Relaxed structures from a DFT study of interstitial H in ZrSiO4 (I41/amd)

They can include metastable forms and reference structures, such as a clean host or a free molecule. Learned potentials proposed many of the starting structures, and made any amorphous part.

A periodic cell (HO120Si30Zr30, charge -1), relaxed in r2SCAN:
181
Lattice="-9.9343 3.3114 -8.9818 3.3114 9.9343 8.9818 9.9343 -3.3114 -8.9818" pbc="T T T"
O -0.007 1.22 -16.014
O 1.206 3.312 -14.488
O 1.224 -0.004 -13.882
Zr 3.337 0.003 -13.465
Si -0.017 3.31 -13.444
O -3.313 2.089 -13.047
O 3.318 2.088 -13.033
O -0.022 2.089 -12.376
O -0.024 4.532 -12.376
Si -3.311 3.306 -11.975
Si 3.311 3.313 -11.974
O 2.111 -0.008 -11.549
O 4.564 -0.005 -11.546
O 2.09 6.63 -11.546
O -4.528 3.291 -10.905
O -2.097 3.311 -10.898
O 2.089 3.313 -10.903
O 4.529 3.314 -10.898
Si 3.339 -0.003 -10.485
Zr -6.617 3.333 -10.484
Zr -0.004 3.311 -10.468
Si 3.31 6.631 -10.478
O 6.644 -1.22 -10.043
O 0.005 1.213 -10.048
O 6.644 1.222 -10.045
O -0.006 5.405 -10.045
O -3.31 1.214 -9.402
O 3.317 1.217 -9.414
O -3.334 5.401 -9.415
O 3.305 5.409 -9.411
O 3.315 7.847 -9.404
Zr 9.927 -3.288 -8.972
Si 6.633 0.001 -8.974
Zr -3.316 3.308 -8.979
Zr 3.315 3.312 -8.992
Si -0.028 6.626 -8.974
O -7.837 3.349 -8.554
O -1.218 3.308 -8.561
O 1.221 3.309 -8.557
O 5.408 3.311 -8.562
O -5.398 3.286 -8.549
O 1.221 -0.007 -7.914
O 5.398 0.001 -7.919
O 7.817 0 -7.867
O -1.254 6.628 -7.914
O 1.2 6.63 -7.911
O 5.402 6.622 -7.913
Zr 3.311 -0.004 -7.496
Si -6.618 3.313 -7.48
Si 0 3.309 -7.486
Si 6.622 3.316 -7.485
Zr -3.403 6.621 -7.511
Zr 3.301 6.63 -7.493
O -3.295 2.091 -7.054
O 3.334 2.091 -7.083
O -3.317 4.527 -7.062
O 3.333 4.533 -7.084
O 3.319 8.719 -7.056
O 6.619 -2.097 -6.409
O -0.005 2.085 -6.425
O 6.624 2.097 -6.412
O -6.602 4.512 -6.388
O -0.007 4.534 -6.427
O 6.623 4.534 -6.412
O -0.009 8.715 -6.406
Zr -0.002 0 -5.987
Zr 6.613 -0.001 -5.986
Si -3.307 3.312 -5.981
Si 3.328 3.312 -6.015
Zr -6.63 6.622 -5.99
Zr -0.027 6.619 -5.995
Zr 6.62 6.627 -5.99
Si 3.318 9.929 -5.973
O 2.092 -0.004 -5.575
O 4.527 -0.01 -5.573
O -4.535 6.616 -5.574
O -2.106 6.631 -5.57
O 2.087 6.627 -5.578
O 4.527 6.631 -5.573
O 8.702 -0.001 -5.541
O 2.105 3.31 -4.971
O -4.518 3.303 -4.908
O -2.088 3.318 -4.904
O 4.543 3.312 -4.937
O 8.718 3.321 -4.905
O -2.094 9.927 -4.917
O 2.095 9.925 -4.905
Si 3.308 -0.007 -4.502
Zr 0.006 3.312 -4.488
Zr 6.631 3.312 -4.492
Si -3.317 6.621 -4.497
Si 3.304 6.627 -4.505
Zr 0.002 9.93 -4.488
O -0.018 1.2 -4.086
O 6.621 1.214 -4.066
O -0.022 5.422 -4.09
O 6.626 5.408 -4.069
O -6.619 7.849 -4.053
O 0.006 7.849 -4.061
O 6.631 7.841 -4.072
O -3.294 1.22 -3.412
O 3.32 1.218 -3.444
O -3.307 5.407 -3.416
O 3.318 5.402 -3.446
O 9.927 5.407 -3.417
O -3.329 7.843 -3.424
O 3.303 7.837 -3.422
Zr -3.221 3.313 -2.968
Zr 3.335 3.311 -3.029
Zr 9.933 3.314 -2.982
Si -0.006 6.621 -2.998
Si 6.63 6.627 -2.997
Zr -3.313 9.937 -2.993
Zr 3.321 9.926 -2.985
O 1.223 3.313 -2.746
O 5.428 3.311 -2.611
O 7.847 3.31 -2.559
O -5.405 9.939 -2.568
O -1.219 9.935 -2.567
O 1.22 9.935 -2.565
O -1.129 3.312 -2.529
O 1.215 0.036 -1.921
O -1.226 6.648 -1.929
O 1.213 6.585 -1.924
O 5.412 6.641 -1.927
O 7.847 6.622 -1.923
Si 6.612 3.31 -1.504
Zr -3.307 6.625 -1.499
Zr 3.318 6.599 -1.506
Zr 9.939 6.623 -1.493
Si 0.001 9.93 -1.494
Si 0.194 3.312 -1.439
O 3.429 2.065 -1.105
O 9.921 4.53 -1.072
O 3.429 4.557 -1.105
O -3.313 8.719 -1.076
O 3.307 8.71 -1.074
O -3.317 11.157 -1.073
H 1.655 3.31 -0.748
O -0.119 2.066 -0.391
O 6.601 4.531 -0.435
O -0.118 4.558 -0.392
O 0.005 8.711 -0.423
O 6.635 8.715 -0.424
Si 3.116 3.311 -0.057
Zr -0.007 6.601 0.006
Zr 6.617 6.622 -0.003
Si -3.314 9.939 -0.002
Si 3.312 9.925 0
O -2.096 6.642 0.427
O 2.096 6.587 0.425
O 4.535 6.649 0.429
O 8.71 6.623 0.427
O 11.145 6.604 0.431
O 4.439 3.311 1.032
O -2.094 9.933 1.071
O 2.092 9.929 1.071
O 2.087 3.31 1.25
Zr -0.025 3.312 1.533
Si 3.315 6.622 1.498
Si 9.927 6.619 1.501
Zr 0.001 9.931 1.497
O -0.009 5.404 1.948
O 6.604 5.402 1.915
O 0.004 7.842 1.928
O 6.629 7.839 1.921
O 3.328 5.422 2.59
O 3.298 7.848 2.566
O -3.319 12.019 2.565
Si 0.003 6.629 3.005
Si 6.622 6.618 2.992
O -1.219 9.941 3.42
O 1.215 9.926 3.418
O 1.218 6.627 4.079
O 5.407 6.631 4.068
Zr 3.313 6.622 4.491
Si 0 9.938 4.494
O 3.324 8.709 4.92
O 6.618 8.715 5.558
Si 3.307 9.934 5.987
O 2.087 9.908 7.057
